Relaxed structures: SrMgPd

Films of SrMgPd with (100) faces were cut to different thicknesses. Each has the bulk's composition, and bare surfaces. The in-plane lattice was held at the bulk's, and all atoms relaxed.

SrMgPd (Pnma), relaxed in PBEsol:
{"group": "Pnma", "cell": {"a": 7.516, "b": 4.462, "c": 8.629}, "sites": [["Mg", "4c", 0.138, 0.25, 0.4386], ["Pd", "4c", 0.2216, 0.75, 0.6201], ["Sr", "4c", 0.0283, 0.25, 0.8218]]}

SrMgPd (Pnma), relaxed in r2SCAN+D3(BJ)-ATM:
{"group": "Pnma", "cell": {"a": 7.554, "b": 4.478, "c": 8.693}, "sites": [["Mg", "4c", 0.1358, 0.25, 0.4398], ["Pd", "4c", 0.2207, 0.75, 0.6191], ["Sr", "4c", 0.0287, 0.25, 0.8221]]}

The (100) surface of SrMgPd (Pnma), 7.5 Å film, relaxed in r2SCAN:
12
Lattice="4.4987 0 0 0 8.7576 0 0 0 20.0897" pbc="T T F"
Pd 1.125 0.689 6.814
Mg 3.374 8.317 7.314
Sr 3.374 2.813 7.734
Sr 1.125 6.138 8.421
Mg 1.125 0.597 9.366
Pd 3.374 7.719 10.026
Pd 1.125 3.34 10.063
Mg 3.374 4.976 10.724
Sr 3.374 1.759 11.668
Sr 1.125 7.191 12.356
Mg 1.125 3.938 12.775
Pd 3.374 5.067 13.276

The (100) surface of SrMgPd (Pnma), 7.5 Å film, relaxed in PBEsol:
12
Lattice="4.4614 0 0 0 8.6295 0 0 0 20.0897" pbc="T T F"
Pd 1.115 0.726 6.832
Mg 3.346 8.175 7.283
Sr 3.346 2.77 7.769
Sr 1.115 6.036 8.44
Mg 1.115 0.584 9.378
Pd 3.346 7.597 10.011
Pd 1.115 3.282 10.078
Mg 3.346 4.898 10.712
Sr 3.346 1.722 11.65
Sr 1.115 7.085 12.321
Mg 1.115 3.861 12.807
Pd 3.346 5.041 13.258

The (100) surface of SrMgPd (Pnma), 7.5 Å film, relaxed in r2SCAN+D3(BJ)-ATM:
12
Lattice="4.4774 0 0 0 8.6933 0 0 0 20.0897" pbc="T T F"
Pd 1.119 0.694 6.812
Mg 3.358 8.247 7.307
Sr 3.358 2.8 7.734
Sr 1.119 6.084 8.425
Mg 1.119 0.593 9.362
Pd 3.358 7.662 10.024
Pd 1.119 3.315 10.066
Mg 3.358 4.94 10.727
Sr 3.358 1.737 11.665
Sr 1.119 7.147 12.355
Mg 1.119 3.9 12.783
Pd 3.358 5.041 13.278

The (100) surface of SrMgPd (Pnma), 11.3 Å film, relaxed in r2SCAN:
18
Lattice="4.4987 0 0 0 8.7576 0 0 0 23.8479" pbc="T T F"
Pd 1.125 0.774 6.692
Mg 3.374 8.297 7.133
Sr 3.374 2.792 7.743
Sr 1.125 6.059 8.421
Mg 1.125 0.582 9.23
Pd 3.374 7.676 9.819
Pd 1.125 3.385 10.179
Mg 3.374 4.892 10.879
Sr 3.374 1.575 11.689
Sr 1.125 7.182 12.159
Mg 1.125 3.865 12.968
Pd 3.374 5.372 13.668
Pd 1.125 1.082 14.029
Mg 3.374 8.175 14.618
Sr 3.374 2.698 15.427
Sr 1.125 5.965 16.105
Mg 1.125 0.46 16.715
Pd 3.374 7.983 17.156

The (100) surface of SrMgPd (Pnma), 11.3 Å film, relaxed in PBEsol:
18
Lattice="4.4614 0 0 0 8.6295 0 0 0 23.8479" pbc="T T F"
Pd 1.115 0.813 6.751
Mg 3.346 8.174 7.148
Sr 3.346 2.766 7.793
Sr 1.115 5.973 8.45
Mg 1.115 0.587 9.284
Pd 3.346 7.553 9.844
Pd 1.115 3.331 10.185
Mg 3.346 4.838 10.879
Sr 3.346 1.555 11.699
Sr 1.115 7.074 12.149
Mg 1.115 3.792 12.969
Pd 3.346 5.299 13.662
Pd 1.115 1.076 14.004
Mg 3.346 8.042 14.564
Sr 3.346 2.656 15.398
Sr 1.115 5.863 16.055
Mg 1.115 0.456 16.699
Pd 3.346 7.817 17.097

The (100) surface of SrMgPd (Pnma), 11.3 Å film, relaxed in r2SCAN+D3(BJ)-ATM:
18
Lattice="4.4774 0 0 0 8.6933 0 0 0 23.8479" pbc="T T F"
Pd 1.119 0.777 6.703
Mg 3.358 8.227 7.141
Sr 3.358 2.781 7.75
Sr 1.119 6.009 8.432
Mg 1.119 0.584 9.241
Pd 3.358 7.617 9.833
Pd 1.119 3.355 10.186
Mg 3.358 4.859 10.883
Sr 3.358 1.562 11.691
Sr 1.119 7.132 12.157
Mg 1.119 3.835 12.965
Pd 3.358 5.338 13.662
Pd 1.119 1.076 14.015
Mg 3.358 8.11 14.607
Sr 3.358 2.684 15.416
Sr 1.119 5.912 16.098
Mg 1.119 0.467 16.707
Pd 3.358 7.917 17.145

The (100) surface of SrMgPd (Pnma), 15.0 Å film, relaxed in r2SCAN:
24
Lattice="4.4987 0 0 0 8.7576 0 0 0 27.6062" pbc="T T F"
Pd 1.125 0.75 6.697
Mg 3.374 8.3 7.162
Sr 3.374 2.79 7.729
Sr 1.125 6.075 8.404
Mg 1.125 0.591 9.239
Pd 3.374 7.685 9.835
Pd 1.125 3.372 10.129
Mg 3.374 4.899 10.806
Sr 3.374 1.585 11.703
Sr 1.125 7.223 12.17
Mg 1.125 3.876 12.863
Pd 3.374 5.399 13.531
Pd 1.125 1.021 14.075
Mg 3.374 8.255 14.743
Sr 3.374 2.844 15.437
Sr 1.125 5.964 15.904
Mg 1.125 0.521 16.8
Pd 3.374 7.751 17.477
Pd 1.125 3.306 17.771
Mg 3.374 4.97 18.367
Sr 3.374 1.696 19.202
Sr 1.125 7.169 19.877
Mg 1.125 3.922 20.444
Pd 3.374 5.128 20.909

The (100) surface of SrMgPd (Pnma), 15.0 Å film, relaxed in PBEsol:
24
Lattice="4.4614 0 0 0 8.6295 0 0 0 27.6062" pbc="T T F"
Pd 1.115 0.784 6.774
Mg 3.346 8.164 7.187
Sr 3.346 2.754 7.802
Sr 1.115 5.978 8.454
Mg 1.115 0.585 9.309
Pd 3.346 7.558 9.874
Pd 1.115 3.314 10.164
Mg 3.346 4.838 10.832
Sr 3.346 1.557 11.728
Sr 1.115 7.109 12.177
Mg 1.115 3.796 12.903
Pd 3.346 5.34 13.559
Pd 1.115 1.025 14.047
Mg 3.346 8.111 14.703
Sr 3.346 2.794 15.43
Sr 1.115 5.872 15.879
Mg 1.115 0.523 16.774
Pd 3.346 7.629 17.443
Pd 1.115 3.243 17.732
Mg 3.346 4.9 18.297
Sr 3.346 1.663 19.152
Sr 1.115 7.069 19.804
Mg 1.115 3.85 20.42
Pd 3.346 5.099 20.832

The (100) surface of SrMgPd (Pnma), 15.0 Å film, relaxed in r2SCAN+D3(BJ)-ATM:
24
Lattice="4.4774 0 0 0 8.6933 0 0 0 27.6062" pbc="T T F"
Pd 1.119 0.754 6.716
Mg 3.358 8.229 7.177
Sr 3.358 2.778 7.745
Sr 1.119 6.023 8.425
Mg 1.119 0.591 9.257
Pd 3.358 7.626 9.856
Pd 1.119 3.343 10.148
Mg 3.358 4.865 10.823
Sr 3.358 1.57 11.712
Sr 1.119 7.17 12.174
Mg 1.119 3.841 12.876
Pd 3.358 5.369 13.541
Pd 1.119 1.023 14.065
Mg 3.358 8.187 14.73
Sr 3.358 2.824 15.432
Sr 1.119 5.916 15.894
Mg 1.119 0.518 16.783
Pd 3.358 7.69 17.458
Pd 1.119 3.28 17.75
Mg 3.358 4.937 18.349
Sr 3.358 1.677 19.182
Sr 1.119 7.125 19.862
Mg 1.119 3.882 20.429
Pd 3.358 5.101 20.89
